Relaxed structures from a DFT study of the aqueous cleavage of the Si-Cl bond of SiCl(OH)2-Cl by HF2⁻; 3 further explicit waters

They can include metastable forms and fragments. Learned potentials proposed many of the starting structures.

The reactants' complex (2 Cl, 2 F, 9 H, 5 O and 1 Si atoms, charge -1, singlet), relaxed in B3LYP-D4 in a continuum of water:
19
pbc="F F F"
O 0.786 1.477 1.861
Si 0.152 0.119 2.451
O 0.815 -1.264 1.972
Cl 0.369 0.217 4.499
Cl -1.889 0.083 2.057
F 2.319 0.109 -1.592
F 1.03 1.798 -0.646
O -1.663 -1.33 -1.467
O -1.463 1.397 -1.511
O 0.818 -1.943 -0.518
H 0.884 1.613 0.867
H 0.805 -1.536 0.988
H 1.758 0.877 -1.178
H -1.634 -0.339 -1.507
H -1.799 -1.615 -2.383
H -2.058 1.799 -0.861
H -0.553 1.592 -1.179
H 1.406 -1.297 -0.962
H -0.083 -1.758 -0.89

The products' complex (2 Cl, 2 F, 9 H, 5 O and 1 Si atoms, charge -1, singlet), relaxed in B3LYP-D4 in a continuum of water:
19
pbc="F F F"
O 0.653 -1.655 0.975
Si -0.601 -1.87 -0.078
O -0.803 -0.935 -1.44
Cl 0.85 -3.278 -1.398
Cl 2.295 2.18 -1.177
F -1.625 -0.909 0.817
F -1.546 -3.174 0.088
O 1.409 1.01 1.645
O -1.125 1.857 1.199
O -0.618 1.691 -1.261
H 0.387 1.877 -1.302
H -0.321 -1.256 -2.219
H 1.209 0.068 1.459
H 1.79 1.35 0.802
H -0.888 1.838 -0.252
H -1.602 1.014 1.311
H -0.2 1.631 1.497
H 1.462 -2.136 0.739
H -0.724 0.698 -1.405

An intermediate (2 Cl, 2 F, 9 H, 5 O and 1 Si atoms, charge -1, singlet), relaxed in B3LYP-D4 in a continuum of water:
19
pbc="F F F"
O 0.588 1.721 -0.617
Si -1.025 1.671 -0.807
O -2.05 0.995 0.313
Cl -1.257 3.722 0.161
Cl -0.963 -0.396 -1.885
F -1.672 2.267 -2.172
F 2.494 -2.052 0.396
O 2.537 0.029 -1.394
O 0.119 -2.328 0.391
O -1.1 -0.824 2.236
H 1.188 1.007 -0.959
H -2.42 1.658 0.919
H 1.458 -2.177 0.418
H 3.352 0.541 -1.269
H 2.608 -0.715 -0.758
H -0.21 -1.823 -0.387
H -0.303 -1.855 1.164
H -1.484 -0.196 1.585
H -1.862 -1.245 2.663
